Relaxed structures: In0.25Al0.75As/In0.125Al0.875As on In0.25Al0.75As(001)

Each layer is strained to the substrate's lattice, and an alloy is one quasirandom cell.

A superlattice of the two layers (Al37As48In11), relaxed in r2SCAN:
96
Lattice="8.1614 0 0 0 8.1614 0 0 0 34.2613" pbc="T T T"
Al 8.139 4.098 0.72
Al 4.104 8.14 0.729
In 8.13 8.137 0.708
Al 4.098 4.095 0.769
As 2.025 4.105 2.056
As 2.132 8.137 2.125
As 6.13 4.074 2.191
As 6.025 0.006 2.262
Al 6.108 2.054 3.647
Al 6.109 6.108 3.612
In 2.047 2.058 3.652
In 2.048 6.102 3.7
As 8.059 2.039 5.143
As 4.211 6.111 5.142
As 8.03 6.122 5.125
As 4.179 2.048 5.16
Al 4.127 4.092 6.512
Al 8.107 4.093 6.51
Al 4.129 8.147 6.514
Al 8.11 8.148 6.511
As 2.046 4.178 7.808
As 2.038 8.064 7.824
As 6.108 4.079 7.948
As 6.122 0.001 7.963
In 2.059 2.049 9.326
Al 6.107 2.049 9.327
Al 2.055 6.111 9.316
Al 6.109 6.112 9.328
As 8.152 6.029 10.677
As 4.095 6.132 10.746
As 4.198 2.028 10.834
As 8.05 2.132 10.766
Al 4.129 4.097 12.152
Al 8.101 4.101 12.189
Al 4.138 8.145 12.199
In 8.096 8.141 12.215
As 2.052 4.07 13.426
As 2.142 0.014 13.567
As 6.09 4.102 13.659
As 6.008 8.149 13.797
In 2.083 2.09 15.108
Al 6.079 2.082 15.115
In 2.083 6.077 15.063
Al 6.077 6.085 15.137
As 8.066 2.149 16.539
As 8.091 6.016 16.509
As 4.15 6.101 16.649
As 4.18 2.062 16.676
Al 8.151 4.099 18.008
Al 4.093 8.148 18.017
In 8.159 8.149 17.994
Al 4.094 4.096 18.055
As 2.031 4.081 19.428
As 6.135 4.185 19.406
As 2.135 0.004 19.497
As 6.031 8.062 19.473
Al 2.052 2.056 20.864
In 6.114 2.059 20.902
Al 2.051 6.11 20.861
Al 6.112 6.108 20.906
As 0.012 6.123 22.27
As 4.07 6.11 22.287
As 0.109 2.04 22.353
As 3.973 2.048 22.37
Al 0.021 4.097 23.692
Al 4.063 4.095 23.694
Al 0.02 8.146 23.694
Al 4.062 8.145 23.697
As 6.124 0 25.069
As 2.051 4.091 25.084
As 6.112 4.08 25.052
As 2.039 8.152 25.099
Al 6.109 2.05 26.458
Al 2.054 2.05 26.462
Al 2.052 6.113 26.458
Al 6.108 6.112 26.454
As 0.003 2.131 27.811
As 0.011 6.029 27.787
As 4.079 2.029 27.877
As 4.067 6.132 27.853
Al 4.061 4.094 29.233
Al 0.026 4.095 29.271
In 0.03 8.148 29.297
Al 4.059 8.146 29.28
As 6.104 4.181 30.572
As 2.067 4.081 30.69
As 6.018 8.064 30.712
As 2.15 0 30.826
In 6.082 2.084 32.11
Al 6.085 6.078 32.11
Al 2.085 2.078 32.153
Al 2.081 6.083 32.152
As 8.141 6.012 33.449
As 0.082 2.142 33.539
As 4.107 6.094 33.585
As 4.005 2.057 33.676
